Relaxed structures from a DFT study of gaseous Te(NH2)2; name: diamidotellurium

They can include metastable forms and fragments. An ion may have rearranged or come apart. Learned potentials proposed many of the starting structures.

The neutral form of Te(NH2)2 (4 H, 2 N and 1 Te atoms, singlet), relaxed in ωB97X-D3(BJ):
7
pbc="F F F"
Te 0.911 0.266 0.967
N 0.964 0.867 -0.939
H 0.229 1.504 -1.209
H 1.067 0.127 -1.618
N -0.764 -0.808 1.151
H -1.623 -0.29 1.031
H -0.784 -1.666 0.618

The cation of Te(NH2)2 (4 H, 2 N and 1 Te atoms, charge +1, doublet), relaxed in ωB97X-D3(BJ):
7
pbc="F F F"
Te 0.82 -0.954 0.121
N 0.859 0.596 -1.024
H 1.602 0.792 -1.683
H 0.096 1.262 -0.978
N -0.879 -0.44 0.927
H -0.839 -0.202 1.911
H -1.659 -1.054 0.725

The anion of Te(NH2)2 (4 H, 2 N and 1 Te atoms, charge -1, doublet), relaxed in ωB97X-D3(BJ):
7
pbc="F F F"
Te 0.206 0.39 -0.677
N 1.188 -1.604 -0.869
H 0.469 -2.319 -0.799
H 1.794 -1.737 -0.063
N -1.057 1.851 0.439
H -1.962 1.42 0.614
H -0.638 1.998 1.354
